Relaxed structures: amorphous SiO2/HfO2 with an oxide layer of 75% In and 25% Y

Each slab has the added oxide between SiO2 below and HfO2 above. Learned potentials melted, quenched and relaxed it. DFT then relaxed only its middle, for up to 12 steps.

A slab (Hf24In6O108Si24Y2), relaxed in r2SCAN:
164
Lattice="10.5 0 0 0 10.5 0 0 0 29" pbc="T T F"
O 8.34 2.939 5.131
O 9.342 5.638 5.37
O 2.795 9.296 5.561
O 4.373 0.968 5.719
O 0.444 3.66 5.729
O 0.24 7.899 5.694
Si 9.357 4.074 5.817
O 2.63 5.498 5.835
O 7.881 7.636 6.091
O 5.598 9.187 6.141
Si 9.432 7.019 6.238
O 2.979 3.093 6.336
O 5.832 3.13 6.259
Si 4.148 9.952 6.266
O 5.072 6.774 6.428
Si 1.552 8.604 6.434
Si 7.42 2.819 6.539
Si 1.805 4.212 6.461
Si 4.413 2.364 6.567
Si 6.339 7.835 6.705
Si 3.541 6.37 6.883
O 8.438 3.956 7.215
O 2.469 7.542 7.298
O 0.802 9.751 7.297
O 7.462 1.465 7.472
O 9.897 6.681 7.778
O 1.189 4.68 7.918
O 3.784 10.035 7.859
O 4.423 2.023 8.155
O 3.766 5.393 8.158
O 6.7 7.83 8.283
Si 0.62 0.262 8.537
O 9.77 1.144 8.523
O 1.883 1.278 8.537
Si 3.447 0.871 8.72
Si 0.252 5.694 8.778
Si 8.202 1.289 8.927
O 7.755 10.257 9.332
O 5.742 3.988 9.467
Si 4.429 4.944 9.543
Si 6.862 8.905 9.57
O 9.816 4.798 9.697
O 1.038 6.837 9.714
O 0.901 9.608 9.805
O 7.989 2.551 9.892
O 3.541 0.617 10.293
O 4.863 6.319 10.264
O 3.283 4.229 10.445
O 5.548 9.521 10.368
Si 6.533 3.029 10.521
O 7.522 7.916 10.647
Si 1.379 8.196 10.561
O 5.86 1.602 10.695
O 2.995 8.051 11
Si 4.926 0.358 11.072
In 8.9 4.799 11.411
Si 4.152 7.027 11.524
O 6.903 3.834 11.839
Si 2.835 4.389 12.003
O 0.689 8.12 12.043
O 1.287 4.633 12.248
Si 7.039 7.577 12.164
O 5.392 7.621 12.389
O 3.575 5.817 12.521
O 7.768 6.182 12.496
O 4.59 0.538 12.643
O 3.472 3.045 12.732
O 7.535 8.82 13.054
O 9.265 3.872 13.196
O 2.107 0.597 13.403
Si 3.443 1.511 13.353
Si 0.557 8.257 13.661
O 9.951 9.482 13.884
In 7.278 4.343 13.959
Y 10.488 1.312 14.157
Hf 0.449 4.7 14.177
O 10.253 6.944 14.195
O 8.132 0.606 14.324
Si 8.316 9.523 14.26
O 1.347 2.991 14.507
O 1.923 8.609 14.54
O 3.724 1.541 14.981
O 7.062 6.033 15.112
O 1.944 5.427 15.218
O 6.645 3.024 15.281
Y 3.542 6.753 15.253
Hf 2.732 10.111 15.38
O 4.336 8.714 15.553
O 7.99 8.697 15.62
O 9.684 4.953 15.737
Hf 8.718 6.736 15.705
O 9.527 2.191 15.758
In 2.965 3.487 15.836
O 0.993 0.284 15.929
O 4.541 4.921 15.939
Hf 7.662 1.603 16.122
O 5.969 0.374 16.307
In 5.901 8.895 16.884
O 3.327 0.014 17.398
O 1.525 3.281 17.381
O 8.78 0.246 17.516
In 0.033 1.524 17.52
O 3.494 6.708 17.582
In 10.462 4.881 17.711
O 9.122 6.626 17.668
O 4.104 3.172 17.801
Hf 4.977 1.226 17.946
Hf 4.945 5.287 17.9
O 6.293 7.098 17.855
O 9.332 3.226 18.047
O 6.798 2.126 18.058
O 1.356 8.558 18.793
O 6.012 10.051 18.769
O 6.625 4.875 18.966
O 1.345 1.396 19.186
Hf 2.522 3.244 19.204
O 1.381 5.165 19.165
Hf 7.829 6.658 19.222
Hf 7.916 10.329 19.242
Hf 2.456 6.956 19.276
Hf 2.449 10.134 19.276
Hf 7.939 3.331 19.353
O 3.879 1.447 19.742
O 3.85 5.013 19.684
O 8.613 8.505 19.707
O 9.005 5.099 19.831
O 3.698 8.541 19.845
O 8.796 1.511 19.899
O 2.525 3.275 21.432
O 7.777 3.275 21.422
O 2.526 6.774 21.433
O 7.777 6.774 21.422
O 2.525 10.277 21.433
O 7.776 10.276 21.423
O 5.051 3.27 21.627
O 10.303 3.272 21.622
O 5.051 6.77 21.625
O 10.304 6.772 21.62
O 5.051 10.271 21.627
O 10.303 10.27 21.624
Hf 3.938 1.521 21.919
Hf 9.19 1.521 21.907
Hf 3.938 5.02 21.919
Hf 9.19 5.021 21.907
Hf 3.939 8.52 21.918
Hf 9.191 8.521 21.907
Hf 1.273 3.27 23.015
Hf 6.527 3.27 23.009
Hf 1.272 6.77 23.014
Hf 6.527 6.769 23.008
Hf 1.273 10.27 23.015
Hf 6.527 10.269 23.009
O 0.126 1.521 23.435
O 2.567 1.524 23.392
O 5.38 1.52 23.44
O 7.82 1.523 23.379
O 0.126 5.022 23.436
O 2.567 5.021 23.39
O 5.38 5.02 23.44
O 7.82 5.023 23.377
O 0.126 8.519 23.437
O 2.568 8.523 23.389
O 5.38 8.52 23.44
O 7.819 8.522 23.377

A slab (Hf24In6O108Si24Y2), relaxed in r2SCAN:
164
Lattice="10.5 0 0 0 10.5 0 0 0 29" pbc="T T F"
O 6.88 1.986 5.336
O 9.453 3.037 5.325
O 0.9 5.006 5.429
O 8.8 5.603 5.55
O 7.811 8.13 5.571
O 8.746 0.333 5.709
O 3.539 5.602 5.727
O 6.226 5.941 5.829
Si 8.409 1.913 5.912
Si 9.922 4.499 5.945
O 1.839 7.519 5.94
O 4.389 0.881 5.988
O 4.967 3.49 6.034
Si 2.026 5.938 6.193
Si 7.684 6.596 6.172
O 2.057 10.131 6.24
Si 5.539 1.998 6.258
Si 4.941 5.082 6.345
O 10.185 8.838 6.258
Si 8.664 9.329 6.319
Si 1.22 8.806 6.682
Si 3.386 0.126 7.029
O 8.416 2.32 7.483
O 10.035 4.465 7.574
O 3.985 9.291 7.715
O 5.978 1.661 7.804
O 1.813 5.718 7.793
O 7.998 6.759 7.787
O 8.048 9.364 7.839
O 4.933 5.23 7.949
O 3.024 1.074 8.273
O 1.264 8.725 8.304
O 1.68 3.224 8.371
Si 0.859 4.606 8.488
O 5.887 7.891 8.498
Si 7.259 2.281 8.598
Si 7.469 8.053 8.639
Si 4.512 8.521 9.016
Si 2.853 2.406 9.127
O 6.784 3.723 9.168
Si 5.314 4.386 9.249
O 4.193 3.244 9.323
O 3.574 7.33 9.542
O 7.893 1.416 9.803
Si 0.777 9.207 9.796
O 10.128 10.382 9.839
O 0.406 4.768 10.009
O 4.559 9.781 10.118
O 7.871 7.861 10.194
O 5.168 5.398 10.488
O 2.732 1.667 10.569
O 2.054 9.7 10.639
Si 8.955 0.621 10.733
O 0.26 7.953 10.686
Si 3.348 0.142 10.839
Si 3.862 6.32 10.778
O 2.618 5.388 11.087
Si 1.152 4.785 11.464
O 8.069 10.013 11.517
Si 7.869 8.444 11.713
O 9.572 1.532 11.923
O 4.215 7.27 12.024
Si 0.178 7.462 12.236
O 1.273 3.428 12.252
O 0.294 5.865 12.306
O 3.701 0.38 12.385
O 6.548 8.169 12.58
O 9.087 7.813 12.668
Si 5.429 7.076 13.109
In 2.535 2.179 13.241
O 7.624 2.857 13.158
O 6.082 5.679 13.336
O 1.262 8.096 13.251
Si 8.878 1.925 13.376
Y 3.038 9.47 13.854
O 4.173 2.982 13.996
O 8.635 0.462 14.168
O 1.533 0.632 14.37
Y 6.047 3.755 14.355
O 4.581 7.589 14.406
O 9.971 2.509 14.506
O 10.126 6.064 15.025
In 8.521 7.412 15.021
O 4.814 10.133 15.2
In 6.796 0.285 15.341
In 1.242 7.26 15.335
Hf 10.298 0.325 15.496
O 6.991 8.675 15.504
O 10.101 8.863 15.494
In 9.575 4.197 15.611
O 7.699 5.489 15.718
O 6.987 2.275 15.771
O 2.603 8.801 15.861
O 2.61 5.888 15.996
Hf 5.022 8.389 16.147
O 8.999 0.805 17.052
O 0.95 0.398 17.368
O 0.789 3.781 17.444
O 6.127 7.045 17.441
O 8.701 3.738 17.451
O 6.239 0.396 17.572
O 3.365 3.641 17.657
O 6.113 3.824 17.685
Hf 7.326 5.407 17.725
O 1.093 7.31 17.672
Hf 7.452 2.063 17.772
Hf 2.179 5.364 17.794
Hf 2.12 9.164 17.804
O 3.4 0.269 18.014
O 3.926 8.273 17.997
Hf 2.323 2.013 18.141
O 8.951 5.718 18.884
Hf 9.975 0.325 19.026
O 9.032 9.161 18.994
Hf 10.051 3.855 19.117
O 3.752 5.698 19.092
Hf 5.071 0.411 19.174
Hf 4.772 3.843 19.191
Hf 5.131 7.252 19.225
In 10.113 7.424 19.189
O 8.911 2.063 19.336
O 0.963 2.131 19.58
O 3.72 2.113 19.582
O 6.233 2.096 19.589
O 0.956 5.402 19.6
O 6.271 5.545 19.641
O 1.14 9.282 19.596
O 5.9 9.097 19.7
O 5.042 0.346 21.296
O 10.29 0.344 21.293
O 5.04 3.844 21.297
O 10.29 3.839 21.288
O 5.04 7.344 21.296
O 10.288 7.342 21.289
O 2.321 0.342 21.487
O 7.571 0.348 21.491
O 2.32 3.845 21.484
O 7.569 3.846 21.49
O 2.32 7.343 21.488
O 7.569 7.347 21.496
Hf 1.206 2.093 21.77
Hf 6.455 2.096 21.78
Hf 1.207 5.592 21.77
Hf 6.457 5.596 21.781
Hf 1.208 9.093 21.772
Hf 6.458 9.097 21.779
Hf 3.793 0.343 22.879
Hf 9.045 0.346 22.879
Hf 3.791 3.843 22.879
Hf 9.045 3.843 22.877
Hf 3.794 7.342 22.88
Hf 9.047 7.344 22.88
O 10.343 2.094 23.249
O 10.343 5.591 23.245
O 10.343 9.089 23.248
O 2.648 2.096 23.295
O 5.091 2.093 23.256
O 7.9 2.097 23.304
O 2.648 5.593 23.301
O 5.092 5.595 23.255
O 7.902 5.594 23.306
O 2.649 9.094 23.302
O 5.091 9.093 23.252
O 7.901 9.1 23.306

A slab (Hf24In6O108Si24Y2), relaxed in r2SCAN:
164
Lattice="10.5 0 0 0 10.5 0 0 0 30" pbc="T T F"
O 8.882 0.385 5.427
O 0.942 1.291 5.52
O 0.524 9.231 5.649
O 6.196 0.616 5.739
O 3.593 0.827 5.654
O 0.556 6.672 5.881
Si 10.387 0.167 6.007
O 7.774 2.646 6.22
O 2.601 3.229 6.162
Si 7.65 1.052 6.273
Si 2.325 1.642 6.263
O 9.667 4.363 6.378
O 2.803 8.039 6.386
Si 1.197 8.036 6.502
Si 4.857 0.524 6.638
O 7.023 5.058 6.643
O 5.389 7.23 6.569
Si 0.125 5.529 6.948
Si 8.195 3.984 6.999
O 4.294 5.002 6.974
Si 5.708 5.776 7.231
Si 4.173 8.086 7.247
O 4.696 9.592 7.339
Si 2.924 4.26 7.377
O 10.269 0.291 7.617
O 1.544 5.079 7.608
O 7.701 0.554 7.825
O 2.305 1.253 7.866
O 4.858 1.587 7.896
O 9.619 6.216 8.041
O 0.794 8.129 8.1
O 8.791 8.791 8.522
Si 8.999 10.402 8.527
O 8.339 3.732 8.596
O 3.883 7.493 8.74
Si 3.509 1.893 8.773
O 3.242 3.494 8.782
O 5.988 5.991 8.818
Si 9.894 7.629 8.778
O 9.252 0.473 9.997
Si 8.327 3.883 10.198
O 3.526 1.36 10.282
Si 3.334 7.356 10.254
O 10.236 7.511 10.386
O 2.106 6.252 10.513
In 6.391 6.827 10.523
O 9.875 4.053 10.659
O 7.406 8.518 10.823
O 2.321 8.596 10.758
O 7.321 4.915 10.944
O 7.791 2.47 10.978
Si 1.175 7.457 11.159
Si 8.792 1.182 11.35
O 1.782 3.083 11.293
O 4.523 7.093 11.289
Si 3.092 2.18 11.623
Si 0.282 3.293 11.775
O 10.069 1.849 12.068
O 4.308 3.054 12.154
O 8.052 0.164 12.332
Si 7.356 9.15 12.29
Y 6.289 3.687 12.575
O 2.58 1.046 12.703
O 5.818 9.434 12.729
O 1.065 7.454 12.795
O 0.239 4.109 13.175
O 8.078 8.185 13.366
O 5.695 5.534 13.623
O 8.108 4.393 13.748
In 2.558 7.936 14.048
Si 2.415 0.566 14.214
Si 9.575 4.045 14.314
O 5.54 2.023 14.355
O 3.494 9.832 14.511
In 5.626 10.362 14.451
O 1.013 0.014 14.726
Y 7.99 6.633 14.685
Si 4.99 5.67 15.035
O 2.905 1.865 15.154
O 9.643 2.723 15.196
O 9.808 5.399 15.248
O 3.887 6.842 15.219
Si 4.389 2.55 15.351
O 4.279 4.193 15.525
O 6.689 9.648 15.987
O 6.265 5.942 16.061
O 1.596 7.803 16.056
O 9.433 7.784 16.267
In 0.086 9.523 16.305
In 0.419 2.522 16.729
O 1.318 4.434 16.725
O 4.784 1.952 16.824
Hf 0.233 6.29 16.769
O 10.248 0.705 17.375
O 4.478 9.361 17.53
Hf 3.106 7.871 17.592
O 7.649 0.913 17.838
In 3.168 4.459 17.77
O 7.627 4.183 17.884
O 4.372 6.373 17.915
Hf 6.462 9.681 17.9
O 1.986 9.677 18.003
Hf 3.544 0.667 18.09
O 2.22 2.327 18.081
Hf 6.283 5.798 18.11
Hf 6.386 2.482 18.244
O 1.753 6.4 18.181
O 7.128 7.73 18.168
O 5.133 4.052 18.458
O 9.7 6.058 18.635
O 9.927 2.667 18.881
O 9.864 9.328 18.911
O 5.355 0.808 18.952
Hf 9.099 0.708 19.274
Hf 8.841 4.281 19.596
Hf 8.717 7.799 19.572
O 2.93 7.958 19.779
O 2.761 4.349 19.872
O 7.52 9.579 19.91
O 2.911 0.73 19.959
Hf 1.352 2.584 19.957
O 7.435 2.633 19.985
O 7.401 5.92 19.958
Hf 1.328 9.469 19.954
Hf 1.295 6.058 20.095
O 0.422 0.784 20.318
O 0.285 4.362 20.422
O 0.298 7.732 20.481
O 4.921 6.07 21.112
O 4.901 2.571 21.186
O 4.935 9.546 21.181
O 8.415 0.819 21.584
O 8.378 4.308 21.625
O 8.329 7.762 21.59
Hf 3.999 0.798 21.73
O 2.431 2.57 21.728
Hf 3.961 4.316 21.676
O 2.482 6.106 21.749
Hf 3.956 7.825 21.683
O 2.432 9.518 21.752
Hf 6.87 2.558 21.991
Hf 6.869 6.062 21.99
Hf 6.87 9.559 21.993
O 5.979 0.809 22.616
O 10.455 2.549 22.647
O 5.981 4.309 22.608
O 10.454 6.055 22.649
O 5.979 7.809 22.617
O 10.454 9.553 22.658
Hf 9.391 0.807 23.363
Hf 9.393 4.308 23.35
Hf 9.392 7.808 23.359
O 3.032 0.805 23.536
O 3.034 4.309 23.535
O 3.036 7.808 23.547
Hf 1.705 2.554 23.583
Hf 1.706 6.056 23.585
Hf 1.706 9.553 23.589
O 8.177 2.557 23.71
O 8.175 6.051 23.706
O 8.175 9.553 23.716
O 0.666 0.807 24.432
O 0.666 4.302 24.423
O 0.665 7.802 24.43

A slab (Hf24In6O108Si24Y2), relaxed in r2SCAN:
164
Lattice="10.5 0 0 0 10.5 0 0 0 29" pbc="T T F"
O 8.595 2.858 5.487
O 0.786 3.398 5.663
O 10.207 0.818 5.751
O 5.875 2.416 5.808
O 2.65 5.409 5.825
O 3.262 2.797 5.962
O 3.583 8.041 6.035
O 1.741 9.798 6.027
Si 10.053 2.413 6.089
O 4.184 0.282 6.247
Si 7.246 3.088 6.388
Si 2.167 3.931 6.366
O 9.866 8.601 6.445
Si 4.482 1.883 6.492
O 5.073 6.066 6.599
Si 3.532 6.531 6.639
O 7.477 7.368 6.637
Si 3.209 9.513 6.623
Si 0.245 10.005 6.561
O 7.181 4.684 6.671
Si 6.567 6.095 7.174
Si 8.673 8.107 7.469
O 10.048 2.59 7.699
O 7.49 2.323 7.797
O 2.063 4.099 8.001
O 4.572 2.184 8.081
O 2.935 6.519 8.16
O 3.147 9.309 8.225
O 0.291 10.341 8.151
O 8.343 9.506 8.264
Si 8.811 2.454 8.719
O 8.938 7.068 8.738
O 6.499 6.269 8.795
Si 2.335 5.307 9.071
Si 9.527 10.202 9.161
O 0.783 5.877 9.363
O 9.02 1.135 9.603
Si 4.438 1.896 9.638
Si 7.746 6.691 9.772
Si 3.33 9.779 9.751
O 3.177 0.892 9.859
O 8.72 3.52 9.936
O 5.767 1.213 10.242
O 4.838 9.37 10.216
O 4.207 3.298 10.398
O 7.46 8.058 10.545
O 2.553 5.077 10.674
O 9.679 9.509 10.653
O 2.157 9.221 10.764
Si 0.994 5.655 10.952
O 8.148 5.695 10.952
Si 5.683 10.389 11.183
Si 8.905 4.313 11.363
O 3.711 7.307 11.48
Si 8.306 9.02 11.514
O 10.498 4.604 11.597
O 7.233 10.236 11.639
O 1.07 7.019 11.797
Si 4.641 3.655 11.939
Si 2.34 8.036 11.89
O 5.224 5.182 11.963
O 5.699 2.643 12.505
Si 4.82 6.665 12.48
O 4.779 10.485 12.514
O 6.046 7.639 12.742
O 8.441 3.777 12.823
Y 0.504 10.367 12.83
O 8.92 8.563 12.916
O 3.436 3.549 13.076
O 1.643 1.551 13.18
O 2.19 8.698 13.348
O 9.144 0.914 13.526
In 7.347 2.058 13.466
O 3.983 6.395 13.854
Si 2.748 2.319 13.97
Si 4.939 0.132 14.14
In 7.277 7.679 14.321
O 6.47 0.441 14.541
O 3.932 1.353 14.529
O 8.901 6.344 14.71
O 4.533 9.257 14.883
O 0.332 9.891 15.005
Y 4.621 4.664 15.131
Hf 3.16 7.781 15.13
In 8.722 4.364 15.205
O 2.269 3.113 15.308
O 6.847 3.232 15.283
In 10.097 7.927 15.255
O 6.275 6.16 15.421
O 1.331 6.883 15.4
Hf 9.261 0.615 15.47
O 9.882 2.638 15.625
O 8.224 9.105 15.729
O 3.483 6.133 16.373
O 7.961 1.174 17
Hf 1.061 2.821 16.953
O 10.477 4.775 17.021
O 2.856 8.635 16.997
In 6.648 9.873 17.101
O 0.001 0.833 17.212
O 5.385 1.076 17.233
O 5.29 4.398 17.221
O 7.865 4.541 17.275
O 5.645 8.073 17.329
Hf 6.612 2.774 17.434
Hf 1.552 6.17 17.377
Hf 6.447 6.178 17.428
O 0.231 8.148 17.381
O 2.442 1.33 17.679
Hf 1.495 9.944 17.77
O 2.222 4.22 17.866
O 8.115 6.666 18.439
Hf 9.316 4.59 18.723
Hf 4.093 8.15 18.742
O 8.173 9.72 18.653
Hf 4.136 0.974 18.808
Hf 9.148 1.083 18.794
In 3.927 4.696 18.85
O 2.764 6.631 18.927
Hf 9.371 8.11 18.867
O 0.029 2.839 19.014
O 7.961 2.752 19.001
O 5.13 2.775 19.206
O 0.064 6.242 19.244
O 5.362 6.319 19.216
O 2.849 9.794 19.207
O 0.136 9.893 19.326
O 5.361 9.859 19.264
O 4.191 1.08 20.916
O 9.441 1.086 20.91
O 4.187 4.584 20.914
O 9.436 4.586 20.912
O 4.19 8.084 20.917
O 9.439 8.077 20.914
O 1.467 1.079 21.112
O 6.718 1.08 21.103
O 1.465 4.58 21.117
O 6.714 4.58 21.104
O 1.466 8.074 21.115
O 6.716 8.081 21.105
Hf 0.352 2.829 21.398
Hf 5.601 2.829 21.395
Hf 0.35 6.327 21.404
Hf 5.6 6.33 21.394
Hf 0.354 9.827 21.397
Hf 5.6 9.831 21.398
Hf 2.938 1.077 22.502
Hf 8.188 1.08 22.494
Hf 2.939 4.578 22.503
Hf 8.185 4.579 22.495
Hf 2.938 8.076 22.504
Hf 8.185 8.079 22.496
O 1.789 2.828 22.928
O 4.231 2.829 22.868
O 7.037 2.83 22.921
O 9.479 2.832 22.867
O 1.791 6.327 22.935
O 4.234 6.33 22.871
O 7.038 6.33 22.92
O 9.479 6.329 22.875
O 1.789 9.826 22.927
O 4.231 9.832 22.874
O 7.039 9.83 22.922
O 9.479 9.833 22.864

A slab (Hf24In6O108Si24Y2), relaxed in r2SCAN:
164
Lattice="10.5 0 0 0 10.5 0 0 0 29" pbc="T T F"
O 2.804 2.815 5.345
O 8.186 3.61 5.327
O 5.684 2.677 5.493
O 4.209 0.537 5.556
O 9.304 6.249 5.583
O 7.726 0.898 5.71
O 0.268 4.088 5.666
O 0.856 7.983 5.768
Si 4.201 2.12 5.918
Si 7.235 2.443 6.001
Si 9.264 4.665 6
O 8.827 8.846 6.009
O 6.186 9.282 5.989
O 3.549 8.567 6.076
Si 1.425 3.113 6.237
Si 9.853 7.605 6.319
Si 4.667 9.713 6.377
Si 7.643 9.903 6.402
O 0.707 1.694 6.631
Si 2.077 8.446 6.752
O 1.689 9.894 7.356
O 4.124 2.274 7.524
O 7.365 2.613 7.623
O 1.978 3.761 7.622
O 8.797 4.752 7.554
Si 0.971 0.713 7.914
O 10.065 7.369 7.946
O 2.145 7.383 7.984
O 4.688 10.034 7.965
O 7.71 10.076 8.013
Si 2.926 2.761 8.491
Si 7.881 3.848 8.541
O 10.11 0.345 8.676
O 1.993 1.491 8.921
Si 0.854 7.152 8.949
O 0.862 5.516 9.127
Si 8.751 10.105 9.24
O 9.224 3.569 9.513
O 6.761 4.543 9.481
Si 4.757 10.243 9.569
O 3.148 3.533 9.888
O 8.742 8.621 9.946
O 5.427 1.236 10.011
Si 10.231 4.756 9.979
O 8.144 0.657 10.307
O 1.006 7.982 10.308
O 3.382 10.001 10.333
O 6.01 9.486 10.376
O 9.473 6.053 10.594
Si 6.635 0.461 10.838
Si 8.574 7.367 10.985
Si 6.801 4.957 11.111
O 7.135 6.597 11.14
O 0.613 3.991 11.152
Si 2.338 3.932 11.264
O 2.747 5.401 11.72
O 7.803 3.931 11.793
In 2.133 7.298 11.84
O 5.388 4.76 11.924
Y 2.598 0.526 12.023
O 2.523 2.707 12.287
O 6.728 0.726 12.414
O 9.161 7.972 12.39
In 9.526 3.785 12.796
O 3.062 8.874 12.945
O 9.909 1.876 13.144
O 4.623 6.838 13.215
O 4.294 1.1 13.261
Si 5.031 5.253 13.445
O 9.176 5.635 13.534
O 0.923 6.919 13.498
Si 9.802 7.118 13.625
Si 5.736 0.463 13.661
Si 4.348 8.301 13.812
O 5.572 9.333 13.801
O 1.406 0.38 14.139
O 3.785 4.581 14.324
O 6.301 5.106 14.399
Si 0.313 1.604 14.466
In 3.226 2.546 14.607
O 1.2 2.935 14.801
O 6.335 1.12 14.992
O 9.22 7.588 15.081
O 3.788 8.082 15.332
In 7.86 5.841 15.406
Y 2.167 6.138 15.418
O 9.751 1.107 15.599
In 7.887 2.217 15.568
O 8.864 4.015 15.581
Hf 2.312 9.708 15.671
O 3.621 0.832 15.779
O 1.197 8.031 15.831
O 0.752 5.848 17.035
Hf 10.101 7.86 17.131
O 1.026 10.128 17.13
O 6.002 6.125 17.211
O 5.872 2.669 17.285
O 3.346 2.962 17.291
O 3.408 6.099 17.297
O 8.687 6.291 17.303
O 5.92 9.569 17.333
O 8.911 9.522 17.448
Hf 4.772 0.845 17.55
O 8.489 2.301 17.534
O 0.606 2.558 17.509
In 9.915 4.261 17.548
O 3.421 9.464 17.452
Hf 4.752 4.404 17.75
Hf 4.789 7.853 17.721
Hf 10.011 0.87 17.803
O 0.959 7.905 18.721
Hf 2.059 2.677 18.889
Hf 2.028 6.089 18.899
Hf 7.42 6.154 18.942
Hf 7.425 9.557 18.894
Hf 7.208 2.604 19.009
Hf 2.07 9.659 18.968
O 6.218 0.832 19.079
O 3.515 0.906 19.193
O 0.998 4.424 19.202
O 6.162 4.404 19.174
O 6.185 7.831 19.153
O 0.956 0.831 19.314
O 8.67 4.372 19.302
O 8.731 0.754 19.439
O 3.523 4.442 19.377
O 3.496 7.805 19.359
O 8.7 7.809 19.393
O 2.345 2.598 21.034
O 7.596 2.606 21.037
O 2.351 6.104 21.033
O 7.599 6.103 21.038
O 2.349 9.609 21.037
O 7.6 9.603 21.038
O 4.874 2.601 21.231
O 10.124 2.604 21.233
O 4.877 6.104 21.234
O 10.127 6.102 21.227
O 4.878 9.604 21.228
O 10.126 9.603 21.235
Hf 3.76 0.852 21.521
Hf 9.012 0.852 21.521
Hf 3.763 4.352 21.517
Hf 9.01 4.353 21.521
Hf 3.764 7.854 21.519
Hf 9.012 7.852 21.521
Hf 1.097 2.602 22.62
Hf 6.345 2.602 22.621
Hf 1.098 6.101 22.616
Hf 6.349 6.102 22.624
Hf 1.098 9.602 22.622
Hf 6.347 9.603 22.621
O 2.391 0.854 22.997
O 5.198 0.852 23.047
O 7.639 0.855 22.992
O 10.449 0.853 23.048
O 2.392 4.352 22.987
O 5.2 4.352 23.046
O 7.642 4.354 22.996
O 10.451 4.355 23.046
O 10.451 7.85 23.047
O 2.392 7.854 22.988
O 5.201 7.856 23.049
O 7.643 7.852 22.994

A slab (Hf24In6O108Si24Y2), relaxed in r2SCAN:
164
Lattice="10.5 0 0 0 10.5 0 0 0 29" pbc="T T F"
O 7.322 1.73 5.176
O 6.641 9.567 5.255
O 9.236 10.458 5.284
O 7.495 7.1 5.441
O 0.609 8.67 5.401
O 7.77 4.581 5.493
O 1.306 0.767 5.644
Si 7.697 0.242 5.728
O 10.034 6.24 5.707
O 4.83 7.526 5.843
O 2.22 6.694 5.901
Si 0.179 10.134 5.939
Si 6.352 8.117 5.987
O 3.028 2.708 6.114
Si 7.357 3.101 6.082
Si 8.454 5.959 6.084
O 4.219 4.967 6.204
Si 0.727 7.261 6.201
Si 3.73 6.478 6.468
O 5.844 3.1 6.699
Si 1.938 1.7 6.816
Si 4.263 3.494 6.87
O 8.655 2.882 7.011
O 7.672 0.173 7.362
O 0.671 2.4 7.617
O 6.643 8.289 7.57
O 0.143 10.117 7.569
O 8.443 6.073 7.717
O 0.541 7.594 7.802
O 2.887 0.908 7.903
O 3.634 6.554 8.065
Si 9.725 2.888 8.198
Si 7.491 9.409 8.371
O 3.903 3.24 8.463
Si 0.024 8.908 8.65
O 10.012 4.357 8.833
O 8.91 8.799 8.903
Si 3.482 1.8 9.118
Si 8.984 5.562 9.189
O 9.302 1.863 9.401
O 4.778 0.94 9.482
Si 3.471 6.596 9.655
O 6.831 9.897 9.776
O 2.035 5.878 9.936
O 0.884 9.329 9.904
O 7.676 5.125 9.996
O 3.301 8.165 10.117
O 9.935 6.475 10.193
Si 6.012 0.666 10.404
O 2.584 1.937 10.443
O 6.929 2.015 10.449
O 4.662 5.926 10.455
Si 8.521 1.937 10.807
Si 2.055 8.817 10.908
Si 0.861 6.247 10.972
In 6.216 5.029 11.287
O 1.285 7.64 11.738
O 2.547 10.08 11.744
O 8.977 3.127 11.775
O 5.727 0.2 11.909
O 8.755 0.637 11.867
Si 2.387 1.204 11.904
O 0.843 5.104 12.102
O 0.888 1.452 12.403
In 7.436 9.664 12.531
O 3.444 1.718 12.991
O 5.649 4.328 13.059
O 6.637 7.922 13.167
Hf 9.791 2.117 13.306
Si 1.436 4.88 13.585
O 3.023 4.529 13.67
In 4.848 0.598 13.873
O 4.256 9.137 13.941
O 0.451 3.689 14.145
Si 4.549 4.941 14.083
O 4.652 6.555 14.181
Si 5.369 8.008 14.224
O 7.038 0.109 14.328
O 1.27 6.241 14.445
O 8.406 2.888 14.648
O 10.478 1.339 15.253
O 4.931 4.364 15.583
O 5.274 1.361 15.828
O 5.825 8.367 15.797
Y 0.99 10.055 15.901
In 6.716 3.012 15.991
Hf 9.939 3.288 16.011
Si 1.202 6.389 16.066
Hf 7.044 10.099 16.22
O 0.629 7.913 16.284
O 8.739 9.116 16.361
O 0.361 5.039 16.47
O 2.743 6.307 16.706
O 2.987 10.232 16.782
O 8.289 4.16 16.863
O 7.931 1.309 16.992
O 2.9 2.919 17.202
Y 4.175 8.245 17.431
Hf 3.887 4.678 17.468
Hf 3.994 1.323 17.586
O 5.406 3.099 17.92
O 5.557 10.111 17.886
O 10.346 2.74 18.009
O 5.105 6.295 18.049
Hf 9.517 8.268 18.02
O 0.271 10.108 18.007
O 0.213 6.61 18.32
In 9.311 5.014 18.478
O 8.065 6.968 18.542
Hf 9.24 1.06 18.552
O 8.297 9.686 18.952
O 2.606 4.873 19.118
O 2.614 1.139 19.223
O 2.624 8.282 19.192
In 1.443 3.008 19.515
O 7.657 4.625 19.638
Hf 6.419 6.366 19.581
Hf 6.393 3.081 19.71
Hf 1.552 6.539 19.707
Hf 1.492 9.99 19.691
Hf 6.505 10.172 19.701
O 7.757 1.547 19.752
O 5.656 8.291 20.038
O 5.252 1.271 20.097
O 0.174 4.758 20.136
O 0.14 8.368 20.121
O 0.101 1.131 20.156
O 5.23 4.736 20.199
O 1.273 3.013 21.783
O 6.521 3.018 21.776
O 1.275 6.519 21.781
O 6.523 6.514 21.774
O 1.274 10.015 21.786
O 6.524 10.015 21.776
O 3.992 3.016 21.968
O 9.247 3.017 21.975
O 3.997 6.516 21.975
O 9.245 6.519 21.97
O 3.996 10.018 21.968
O 9.249 10.016 21.976
Hf 5.112 1.268 22.255
Hf 10.364 1.267 22.267
Hf 5.109 4.765 22.257
Hf 10.36 4.769 22.261
Hf 5.112 8.268 22.255
Hf 10.364 8.266 22.266
Hf 2.526 3.014 23.365
Hf 7.773 3.016 23.362
Hf 2.526 6.516 23.366
Hf 7.773 6.515 23.36
Hf 2.53 10.015 23.367
Hf 7.776 10.014 23.362
O 1.232 1.267 23.743
O 6.48 1.268 23.729
O 1.228 4.77 23.734
O 6.476 4.766 23.733
O 1.234 8.265 23.741
O 6.48 8.267 23.73
O 3.675 1.266 23.784
O 8.921 1.266 23.788
O 3.67 4.762 23.786
O 8.918 4.768 23.785
O 3.676 8.269 23.785
O 8.922 8.264 23.789
